Relaxed structures: Ibam SiS2(100) on R-3m Sb2Te3(0001)

2 cells of SiS2(100) on 7 of Sb2Te3(0001), with [011] along [41-50]; the film is strained by +3.4% and +2.5% in the plane and −2.9% along its normal. The learned potential PET-MAD placed the film on the substrate, for up to three pairs of terminations. DFT then relaxed up to 6 Å on each side of the interface, with the rest of the substrate held and the rest of the film rigid, and the same atoms of each slab alone.

The interface (56 S, 42 Sb, 28 Si and 63 Te atoms), relaxed in r2SCAN+rVV10:
189
Lattice="-2.141 11.1251 0 -8.5641 -7.4168 0 0 0 64" pbc="T T F"
Te -6.418 -3.708 7.05
Te -8.559 0 7.05
Te -4.277 0 7.05
Te -10.7 3.709 7.05
Te -6.418 3.709 7.05
Te -2.136 3.709 7.05
Te -4.277 7.417 7.05
Sb -8.56 -2.469 8.741
Sb -4.278 -2.469 8.741
Sb -6.419 1.239 8.741
Sb -2.137 1.239 8.741
Sb -8.56 4.948 8.741
Sb -4.278 4.948 8.741
Sb -2.137 8.656 8.741
Te -8.562 -4.942 10.713
Te -6.421 -1.234 10.713
Te -2.139 -1.234 10.713
Te -8.562 2.474 10.713
Te -4.28 2.474 10.713
Te -6.421 6.183 10.713
Te -2.139 6.183 10.713
Sb -6.423 -3.708 12.681
Sb -8.564 0 12.681
Sb -4.282 0 12.681
Sb 0 0 12.681
Sb -6.423 3.708 12.681
Sb -2.141 3.708 12.681
Sb -4.282 7.417 12.681
Te -8.564 -2.472 14.382
Te -4.282 -2.472 14.382
Te -6.423 1.236 14.382
Te -2.141 1.236 14.382
Te -8.564 4.944 14.382
Te -4.282 4.944 14.382
Te -2.141 8.653 14.382
Te -8.564 -4.945 17.411
Te -6.423 -1.236 17.411
Te -2.141 -1.236 17.411
Te -8.564 2.472 17.411
Te -4.282 2.472 17.411
Te -6.423 6.181 17.411
Te -2.141 6.181 17.411
Sb -6.423 -3.708 19.112
Sb -8.564 0 19.112
Sb -4.282 0 19.112
Sb 0 0 19.112
Sb -6.423 3.708 19.112
Sb -2.141 3.708 19.112
Sb -4.282 7.417 19.112
Te -8.564 -2.472 21.086
Te -4.282 -2.472 21.086
Te -6.423 1.236 21.086
Te -2.141 1.236 21.086
Te -8.564 4.944 21.086
Te -4.282 4.944 21.086
Te -2.141 8.653 21.086
Sb -8.564 -4.945 23.06
Sb -6.423 -1.236 23.06
Sb -2.141 -1.236 23.06
Sb -8.564 2.472 23.06
Sb -4.282 2.472 23.06
Sb -6.423 6.181 23.06
Sb -2.141 6.181 23.06
Te -6.423 -3.708 24.761
Te -8.564 0 24.761
Te -4.282 0 24.761
Te 0 0 24.761
Te -6.423 3.708 24.761
Te -2.141 3.708 24.761
Te -4.282 7.417 24.761
Te -8.564 -2.472 27.79
Te -4.282 -2.472 27.79
Te -6.423 1.236 27.79
Te -2.141 1.236 27.79
Te -8.564 4.944 27.79
Te -4.282 4.944 27.79
Te -2.141 8.653 27.79
Sb -8.564 -4.945 29.491
Sb -6.423 -1.236 29.491
Sb -2.141 -1.236 29.491
Sb -8.564 2.472 29.491
Sb -4.282 2.472 29.491
Sb -6.423 6.181 29.491
Sb -2.141 6.181 29.491
Te -6.428 -3.717 31.474
Te -8.57 -0.003 31.482
Te -4.272 0.005 31.463
Te -10.703 3.707 31.475
Te -6.418 3.707 31.465
Te -2.139 3.709 31.465
Te -4.286 7.425 31.452
Sb -4.282 -2.468 33.447
Sb -6.428 1.238 33.435
Sb -2.143 1.246 33.447
Sb -8.559 4.952 33.446
Sb -4.277 4.958 33.436
Sb -8.56 -2.473 33.465
Sb -2.144 8.649 33.457
Te -8.536 -4.959 35.145
Te -6.422 -1.246 35.138
Te -2.173 -1.228 35.142
Te -8.563 2.436 35.121
Te -4.288 2.507 35.112
Te -6.412 6.192 35.135
Te -2.141 6.175 35.155
S -2.104 2.164 38.234
S -2.225 10.277 38.225
S -5.524 0.937 38.317
S -7.37 4.082 38.325
Si -1.098 0.652 39.371
Si -3.787 1.548 39.408
Si -6.451 2.504 39.444
Si -9.111 3.47 39.41
S -7.965 -6.107 40.511
S -2.799 -0.009 40.503
S -8.189 1.901 40.546
S -4.719 3.105 40.554
S -6.528 -1.467 40.967
S -1.366 4.768 40.955
S -6.72 6.635 40.956
S -3.311 7.804 40.958
Si -5.558 -2.985 42.125
Si -8.233 -2.057 42.123
Si -2.347 6.28 42.116
Si -5.019 7.223 42.117
S -7.267 -3.589 43.271
S -3.852 -2.381 43.275
S -9.211 -0.535 43.275
S -4.059 5.685 43.263
S -5.845 1.097 43.692
S -2.424 2.321 43.686
S -7.777 4.176 43.686
S -2.633 10.367 43.692
Si -1.458 0.784 44.826
Si -4.133 1.712 44.827
Si -6.81 2.639 44.826
Si -9.486 3.566 44.827
S -8.31 -6.018 45.961
S -3.168 0.174 45.964
S -8.521 2.028 45.964
S -5.099 3.253 45.961
S -6.706 -1.387 46.396
S -1.563 4.805 46.402
S -6.915 6.659 46.402
S -3.495 7.884 46.396
Si -5.74 -2.924 47.536
Si -8.415 -1.997 47.537
Si -2.528 6.347 47.536
Si -5.204 7.274 47.537
S -7.45 -3.534 48.674
S -4.028 -2.31 48.671
S -9.381 -0.456 48.671
S -4.239 5.737 48.674
S -5.845 1.097 49.112
S -2.424 2.322 49.107
S -7.777 4.176 49.107
S -2.633 10.367 49.112
Si -1.458 0.784 50.246
Si -4.133 1.712 50.247
Si -6.81 2.639 50.246
Si -9.486 3.566 50.247
S -8.31 -6.018 51.381
S -3.168 0.174 51.384
S -8.521 2.028 51.384
S -5.099 3.253 51.381
S -6.67 -1.403 51.831
S -1.524 4.8 51.837
S -6.877 6.654 51.837
S -3.459 7.868 51.831
Si -5.702 -2.934 52.978
Si -8.378 -2.008 52.978
Si -2.49 6.337 52.978
Si -5.167 7.263 52.978
S -7.406 -3.528 54.134
S -3.996 -2.337 54.13
S -9.348 -0.483 54.13
S -4.194 5.743 54.134
S -5.804 1.062 54.639
S -2.375 2.307 54.63
S -7.728 4.161 54.63
S -2.593 10.333 54.639
Si -1.413 0.762 55.762
Si -4.088 1.69 55.762
Si -6.765 2.617 55.762
Si -9.441 3.544 55.762
S -8.268 -6.048 56.905
S -3.118 0.165 56.916
S -8.471 2.02 56.916
S -5.056 3.223 56.905

The strained slab of Ibam SiS2(100) alone (56 S and 28 Si atoms), relaxed in r2SCAN+rVV10:
84
Lattice="-2.141 11.1251 0 -8.5641 -7.4168 0 0 0 32" pbc="T T F"
S -5.582 1.028 6.626
S -2.171 2.221 6.643
S -7.524 4.075 6.643
S -2.371 10.298 6.626
Si -1.204 0.688 7.782
Si -3.88 1.618 7.782
Si -6.556 2.543 7.781
Si -9.233 3.472 7.781
S -8.058 -6.115 8.924
S -2.921 0.063 8.909
S -8.273 1.918 8.908
S -4.846 3.157 8.924
S -6.545 -1.452 9.419
S -1.39 4.778 9.413
S -6.743 6.632 9.412
S -3.334 7.82 9.419
Si -5.58 -2.979 10.572
Si -8.253 -2.043 10.573
Si -2.368 6.294 10.571
Si -5.042 7.229 10.571
S -7.291 -3.579 11.717
S -3.876 -2.374 11.723
S -9.228 -0.519 11.725
S -4.079 5.693 11.716
S -5.927 1.128 12.162
S -2.506 2.353 12.157
S -7.859 4.207 12.157
S -2.715 10.399 12.162
Si -1.54 0.816 13.297
Si -4.215 1.744 13.297
Si -6.892 2.67 13.297
Si -9.568 3.598 13.297
S -8.392 -5.986 14.431
S -3.25 0.206 14.434
S -8.603 2.06 14.434
S -5.181 3.285 14.431
S -6.788 -1.355 14.867
S -1.645 4.837 14.873
S -6.997 6.691 14.873
S -3.577 7.916 14.867
Si -5.822 -2.892 16.007
Si -8.497 -1.965 16.008
Si -2.61 6.379 16.007
Si -5.286 7.306 16.008
S -7.532 -3.503 17.145
S -4.11 -2.278 17.142
S -9.463 -0.424 17.142
S -4.321 5.768 17.145
S -5.927 1.128 17.583
S -2.506 2.353 17.577
S -7.859 4.207 17.577
S -2.715 10.399 17.583
Si -1.54 0.816 18.717
Si -4.215 1.744 18.718
Si -6.892 2.67 18.717
Si -9.568 3.598 18.718
S -8.392 -5.986 19.852
S -3.25 0.206 19.855
S -8.603 2.06 19.855
S -5.181 3.285 19.852
S -6.752 -1.371 20.302
S -1.606 4.832 20.308
S -6.958 6.686 20.308
S -3.541 7.9 20.302
Si -5.784 -2.902 21.449
Si -8.46 -1.977 21.449
Si -2.572 6.369 21.449
Si -5.249 7.294 21.449
S -7.488 -3.496 22.605
S -4.078 -2.305 22.601
S -9.43 -0.451 22.601
S -4.276 5.775 22.605
S -5.886 1.093 23.11
S -2.457 2.339 23.101
S -7.81 4.193 23.101
S -2.675 10.364 23.11
Si -1.495 0.794 24.233
Si -4.17 1.722 24.233
Si -6.847 2.648 24.233
Si -9.523 3.576 24.233
S -8.35 -6.017 25.375
S -3.2 0.197 25.387
S -8.553 2.051 25.387
S -5.138 3.254 25.375
